Relaxed point defects in Hf2TiC3 (P-3m1)

Each is one defect in a periodic cell, named by the atoms that it adds and removes. Nearby atoms may have rearranged, and its site needn't be the most stable one. Unless it was free, the lattice is the bulk crystal's, which may come from another functional.

Cl in place of one C atom (C26ClHf18Ti9), relaxed in r2SCAN:
54
Lattice="4.8257 -2.7861 -7.8502 0 5.5723 -7.8502 4.8257 2.7861 7.8502" pbc="T T T"
C 4.83 2.795 -11.766
Hf 3.114 3.655 -10.524
Hf 6.547 3.655 -10.524
Hf 4.83 0.921 -10.421
C 4.83 -0.926 -9.082
C 3.228 1.856 -9.076
C 6.433 1.856 -9.076
C 1.613 4.653 -9.076
C 8.048 4.653 -9.076
Cl 4.83 4.646 -9.003
Ti 3.221 0.003 -7.853
Ti 4.83 2.571 -7.757
Ti 1.61 2.787 -7.849
C 4.83 0.912 -6.615
C 3.212 3.712 -6.621
C 6.448 3.712 -6.622
Hf 3.195 1.863 -5.276
Hf 6.466 1.863 -5.276
Hf 1.603 4.621 -5.276
Hf 4.83 4.646 -5.329
Hf 8.058 4.621 -5.277
Hf 4.83 -0.926 -5.244
C 3.227 0 -3.916
C 6.434 0 -3.916
C 1.614 2.789 -3.928
C 4.83 2.8 -3.93
C 8.046 2.79 -3.928
C 3.231 5.569 -3.93
C 6.429 5.569 -3.931
Hf 4.83 1.056 -2.674
Hf 1.605 0.936 -2.571
Hf 8.056 0.936 -2.571
Hf 3.224 3.719 -2.573
Hf 6.436 3.719 -2.573
Hf 4.83 6.501 -2.573
C 3.215 1.857 -1.226
C 6.445 1.857 -1.226
C 4.83 4.646 -1.228
Ti 0.005 0.001 -0.003
Ti 1.614 2.789 -0.004
Ti 4.83 2.793 0.002
Ti 3.225 5.573 0.002
Ti 3.033 0.112 0.093
Ti 6.628 0.112 0.093
C 1.597 0.941 1.235
C 4.83 0.942 1.228
C 8.064 0.941 1.235
C 3.223 3.718 1.234
C 6.438 3.718 1.235
C 4.83 6.502 1.235
Hf 3.238 1.881 2.574
Hf 6.423 1.881 2.574
Hf 4.83 4.646 2.571
C 4.83 2.787 3.922
